Relaxed surfaces of YN2Zr (P4/nmm)

Miller indices refer to the conventional cell with roughly a = 3.3 Å, c = 9.4 Å. A slab's termination, or an adsorbate's site, needn't be the most stable one. Unless it was free, the lattice is the bulk crystal's, which may come from another functional.

A (001) slab (8 N, 4 Y and 4 Zr atoms), relaxed in r2SCAN:
16
Lattice="3.3478 0 0 0 3.3478 0 0 0 31.7467" pbc="T T F"
Y 2.511 2.511 7.691
N 0.837 0.837 7.751
Zr 0.837 0.837 10.017
N 2.511 2.511 9.989
N 0.837 0.837 12.276
Zr 2.511 2.511 12.29
Y 0.837 0.837 14.641
N 2.511 2.511 14.593
Y 2.511 2.511 17.106
N 0.837 0.837 17.154
Zr 0.837 0.837 19.456
N 2.511 2.511 19.471
Zr 2.511 2.511 21.729
N 0.837 0.837 21.757
N 2.511 2.511 23.995
Y 0.837 0.837 24.056

A (110) slab (20 N, 10 Y and 10 Zr atoms), relaxed in r2SCAN:
40
Lattice="4.7345 0 0 0 9.4495 0 0 0 24.769" pbc="T T F"
Y 0 1.272 7.595
N 2.367 1.357 7.61
N 0 8.093 7.61
Y 2.367 8.178 7.595
N 0 3.637 7.783
N 2.367 5.812 7.783
Zr 2.367 3.597 7.908
Zr 0 5.853 7.908
N 0 1.257 9.928
N 2.367 8.193 9.928
Y 2.367 1.185 10.005
N 2.367 3.589 10.044
N 0 5.861 10.044
Y 0 8.264 10.005
Zr 0 3.546 10.105
Zr 2.367 5.903 10.105
Y 0 1.21 12.384
N 2.367 1.244 12.384
Zr 2.367 3.549 12.384
N 0 3.591 12.384
Zr 0 5.9 12.384
N 2.367 5.859 12.384
N 0 8.205 12.384
Y 2.367 8.24 12.384
Zr 0 3.546 14.663
N 2.367 3.589 14.725
N 0 5.861 14.725
Zr 2.367 5.903 14.663
Y 2.367 1.185 14.764
N 0 1.257 14.841
N 2.367 8.193 14.841
Y 0 8.264 14.764
Zr 2.367 3.597 16.861
Zr 0 5.853 16.861
N 0 3.637 16.986
N 2.367 5.812 16.986
Y 0 1.272 17.174
N 2.367 1.357 17.159
N 0 8.093 17.159
Y 2.367 8.178 17.174
